Relaxed crystal structures

Ba2BiRuO6 (R-3), relaxed in r2SCAN:
{"group": "R-3", "cell": {"a": 6.016, "c": 14.586}, "sites": [["Ba", "6c", 0, 0, 0.2508], ["Bi", "3a", 0, 0, 0], ["Ru", "3b", 0, 0, 0.5], ["O", "18f", 0.8094, 0.6944, 0.4225]]}

Ba2BiOsO6 (R-3), relaxed in r2SCAN:
{"group": "R-3", "cell": {"a": 6.043, "c": 14.602}, "sites": [["Ba", "6c", 0, 0, 0.2512], ["Bi", "3a", 0, 0, 0], ["Os", "3b", 0, 0, 0.5], ["O", "18f", 0.8048, 0.6954, 0.4223]]}

LiBi2OsO6 (R3), relaxed in r2SCAN:
{"group": "R3", "cell": {"a": 5.624, "c": 13.954}, "sites": [["Bi", "3a", 0, 0, 0.995], ["Bi", "3a", 0, 0, 0.4995], ["Os", "3a", 0, 0, 0.2108], ["Li", "3a", 0, 0, 0.7279], ["O", "9b", 0.0898, 0.3341, 0.2816], ["O", "9b", 0.2991, 0.2331, 0.1205]]}

LiBi2OsO6 (R3), relaxed in HSE06:
{"group": "R3", "cell": {"a": 5.623, "c": 14.174}, "sites": [["Bi", "3a", 0, 0, 0.995], ["Bi", "3a", 0, 0, 0.5], ["Os", "3a", 0, 0, 0.2048], ["Li", "3a", 0, 0, 0.7295], ["O", "9b", 0.0893, 0.3314, 0.2746], ["O", "9b", 0.2969, 0.2306, 0.1154]]}

LiBi2OsO6 (P21/c), relaxed in r2SCAN:
{"group": "P2_1/n", "cell": {"a": 5.45, "b": 5.885, "c": 7.742, "beta": 89.81}, "sites": [["Bi", "4e", 0.9929, 0.062, 0.2409], ["Os", "2b", 0.5, 0, 0], ["Li", "2c", 0, 0.5, 0], ["O", "4e", 0.1077, 0.4579, 0.2586], ["O", "4e", 0.6741, 0.2803, 0.0607], ["O", "4e", 0.1914, 0.1693, 0.9632]]}

BiCrTeO6 (P312), relaxed in r2SCAN:
{"group": "P312", "cell": {"a": 5.173, "c": 4.99}, "sites": [["Bi", "1a", 0, 0, 0], ["Cr", "1d", "1/3", "2/3", 0.5], ["Te", "1f", "2/3", "1/3", 0.5], ["O", "6l", 0.373, 0.007, 0.2854]]}

BiGeOsO6 (P312), relaxed in r2SCAN:
{"group": "P312", "cell": {"a": 5.123, "c": 4.954}, "sites": [["Bi", "1a", 0, 0, 0], ["Os", "1d", "1/3", "2/3", 0.5], ["Ge", "1f", "2/3", "1/3", 0.5], ["O", "6l", 0.3748, 0.0081, 0.2882]]}

BiAlIrO6 (P312), relaxed in r2SCAN:
{"group": "P312", "cell": {"a": 5.062, "c": 4.906}, "sites": [["Bi", "1a", 0, 0, 0], ["Ir", "1d", "1/3", "2/3", 0.5], ["Al", "1f", "2/3", "1/3", 0.5], ["O", "6l", 0.3726, 0.0043, 0.2865]]}

BiAlIrO6 (P312), relaxed in HSE06:
{"group": "P312", "cell": {"a": 5.044, "c": 4.949}, "sites": [["Bi", "1a", 0, 0, 0], ["Ir", "1d", "1/3", "2/3", 0.5], ["Al", "1f", "2/3", "1/3", 0.5], ["O", "6l", 0.3718, 0.0019, 0.2892]]}

BiAlIrO6 (P-31c), relaxed in r2SCAN:
{"group": "P-31c", "cell": {"a": 5.059, "c": 9.833}, "sites": [["Bi", "2b", 0, 0, 0], ["Ir", "2c", "1/3", "2/3", 0.25], ["Al", "2d", "2/3", "1/3", 0.25], ["O", "12i", 0.3724, 0.0043, 0.1434]]}

BiGaIrO6 (P312), relaxed in r2SCAN:
{"group": "P312", "cell": {"a": 5.159, "c": 4.873}, "sites": [["Bi", "1a", 0, 0, 0], ["Ir", "1d", "1/3", "2/3", 0.5], ["Ga", "1f", "2/3", "1/3", 0.5], ["O", "6l", 0.3658, -0.0066, 0.2813]]}

BiPtOsO6 (P312), relaxed in r2SCAN:
{"group": "P312", "cell": {"a": 5.266, "c": 4.91}, "sites": [["Bi", "1a", 0, 0, 0], ["Os", "1d", "1/3", "2/3", 0.5], ["Pt", "1f", "2/3", "1/3", 0.5], ["O", "6l", 0.3602, -0.007, 0.283]]}

BiTiOsO6 (P312), relaxed in r2SCAN:
{"group": "P312", "cell": {"a": 5.169, "c": 4.971}, "sites": [["Bi", "1a", 0, 0, 0], ["Os", "1d", "1/3", "2/3", 0.5], ["Ti", "1f", "2/3", "1/3", 0.5], ["O", "6l", 0.3671, -0.0005, 0.2844]]}

BiCoIrO6 (P312), relaxed in r2SCAN:
{"group": "P312", "cell": {"a": 5.052, "c": 4.874}, "sites": [["Bi", "1a", 0, 0, 0], ["Ir", "1d", "1/3", "2/3", 0.5], ["Co", "1f", "2/3", "1/3", 0.5], ["O", "6l", 0.3751, 0.008, 0.2856]]}
